Relaxed crystal structures

FePdAs (P4/nmm), relaxed in PBEsol:
{"group": "P4/nmm", "origin": 2, "cell": {"a": 3.649, "c": 6.128}, "sites": [["Fe", "2a", 0.75, 0.25, 0], ["Pd", "2c", 0.25, 0.25, 0.3649], ["As", "2c", 0.25, 0.25, 0.7632]]}

Ca3Fe2Pd2As4 (C2/m), relaxed in r2SCAN:
{"group": "C2/m", "cell": {"a": 5.757, "b": 25.803, "c": 5.761, "beta": 92.56}, "sites": [["Ca", "4g", 0, 0.1435, 0], ["Ca", "4h", 0, 0.3551, 0.5], ["Ca", "4i", 0.2502, 0, 0.7509], ["Fe", "8j", 0.2488, 0.2499, 0.2281], ["Pd", "4g", 0, 0.4063, 0], ["Pd", "4h", 0, 0.0986, 0.5], ["As", "4g", 0, 0.311, 0], ["As", "4h", 0, 0.1963, 0.5], ["As", "8j", 0.2476, 0.0478, 0.254]]}

FePdAs2Se2 (P21), relaxed in r2SCAN:
{"group": "P2_1", "cell": {"a": 5.914, "b": 5.896, "c": 5.903, "beta": 89.38}, "sites": [["Fe", "2a", -0.0039, 0, 0.7479], ["Pd", "2a", 0.506, 0.0099, 0.2444], ["As", "2a", 0.3665, 0.3944, 0.1417], ["As", "2a", 0.1009, 0.6332, 0.6198], ["Se", "2a", 0.6355, 0.6165, 0.3581], ["Se", "2a", 0.8967, 0.3776, 0.8788]]}

FePdAs3Se (P21), relaxed in PBEsol:
{"group": "P2_1", "cell": {"a": 5.874, "b": 5.855, "c": 5.786, "beta": 88.1}, "sites": [["Fe", "2a", 1.0004, 0, 0.7503], ["Pd", "2a", 0.5052, 0.0038, 0.2501], ["As", "2a", 0.3627, 0.3867, 0.154], ["As", "2a", 0.1054, 0.6333, 0.6133], ["As", "2a", 0.6393, 0.6199, 0.3522], ["Se", "2a", 0.8939, 0.3738, 0.8817]]}

FeCoPd2As2 (P-4m2), relaxed in r2SCAN:
{"group": "P-4m2", "cell": {"a": 3.752, "c": 6.07}, "sites": [["Fe", "1a", 0, 0, 0], ["Co", "1b", 0.5, 0.5, 0], ["Pd", "2g", 0, 0.5, 0.3611], ["As", "2g", 0, 0.5, 0.7653]]}

VPdAs (P-62m), relaxed in r2SCAN:
{"group": "P-62m", "cell": {"a": 6.528, "c": 3.797}, "sites": [["Pd", "3f", 0.2635, 0, 0], ["V", "3g", 0.5968, 0, 0.5], ["As", "2c", "1/3", "2/3", 0], ["As", "1b", 0, 0, 0.5]]}

Co3PdAs2 (P4mm), relaxed in r2SCAN:
{"group": "P4mm", "cell": {"a": 3.65, "c": 5.926}, "sites": [["Co", "2c", 0.5, 0, 0], ["Co", "1a", 0, 0, 0.6437], ["Pd", "1b", 0.5, 0.5, 0.3646], ["As", "1a", 0, 0, 0.2459], ["As", "1b", 0.5, 0.5, 0.7669]]}

CoPd7As2 (I4/mmm), relaxed in PBEsol:
{"group": "I4/mmm", "cell": {"a": 3.911, "c": 20.025}, "sites": [["Co", "2a", 0, 0, 0], ["Pd", "2b", 0, 0, 0.5], ["Pd", "8g", 0, 0.5, 0.0942], ["Pd", "4d", 0, 0.5, 0.25], ["As", "4e", 0, 0, 0.3307]]}

SrCoPdAs2 (I-4m2), relaxed in r2SCAN:
{"group": "I-4m2", "cell": {"a": 4.129, "c": 11.53}, "sites": [["Sr", "2a", 0, 0, 0], ["Co", "2c", 0, 0.5, 0.25], ["Pd", "2d", 0, 0.5, 0.75], ["As", "4e", 0, 0, 0.3658]]}

CsCoPdAs2 (I-4m2), relaxed in r2SCAN:
{"group": "I-4m2", "cell": {"a": 4.107, "c": 14.445}, "sites": [["Cs", "2a", 0, 0, 0], ["Co", "2c", 0, 0.5, 0.25], ["Pd", "2d", 0, 0.5, 0.75], ["As", "4e", 0, 0, 0.3384]]}

Sr2CoPdAs2 (P-6m2), relaxed in PBEsol:
{"group": "P-6m2", "cell": {"a": 4.157, "c": 8.871}, "sites": [["Sr", "2g", 0, 0, 0.2493], ["Co", "1c", "1/3", "2/3", 0], ["As", "1e", "2/3", "1/3", 0], ["Pd", "1f", "2/3", "1/3", 0.5], ["As", "1d", "1/3", "2/3", 0.5]]}

Sr4CoPd3As4 (P63/mmc), relaxed in PBEsol:
{"group": "P6_3/mmc", "cell": {"a": 8.41, "c": 8.829}, "sites": [["Sr", "2a", 0, 0, 0], ["Sr", "6g", 0.5, 0, 0], ["Co", "2c", "1/3", "2/3", 0.25], ["Pd", "6h", 0.8375, 0.675, 0.25], ["As", "2d", "1/3", "2/3", 0.75], ["As", "6h", 0.177, 0.354, 0.25]]}

La8CoPd7As8 (P-6m2), no spin, relaxed in r2SCAN:
{"group": "P-6m2", "cell": {"a": 8.731, "c": 8.069}, "sites": [["La", "2i", "2/3", "1/3", 0.246], ["La", "6n", 0.1644, 0.8356, 0.2479], ["Co", "1a", 0, 0, 0], ["Pd", "3j", 0.5028, 0.4972, 0], ["Pd", "1d", "1/3", "2/3", 0.5], ["Pd", "3k", 0.8328, 0.1672, 0.5], ["As", "1c", "1/3", "2/3", 0], ["As", "3j", 0.8417, 0.1583, 0], ["As", "1b", 0, 0, 0.5], ["As", "3k", 0.5, 0.5, 0.5]]}

Sr3La3CoPd5As6 (P31m), relaxed in r2SCAN:
{"group": "P31m", "cell": {"a": 7.518, "c": 8.427}, "sites": [["La", "3c", 0.6644, 0, 0], ["Sr", "3c", 0.6601, 0, 0.5006], ["Co", "1a", 0, 0, 0.2344], ["Pd", "2b", "1/3", "2/3", 0.2381], ["As", "3c", 0.3198, 0, 0.2395], ["Pd", "3c", 0.3328, 0, 0.7551], ["As", "1a", 0, 0, 0.7607], ["As", "2b", "1/3", "2/3", 0.7596]]}
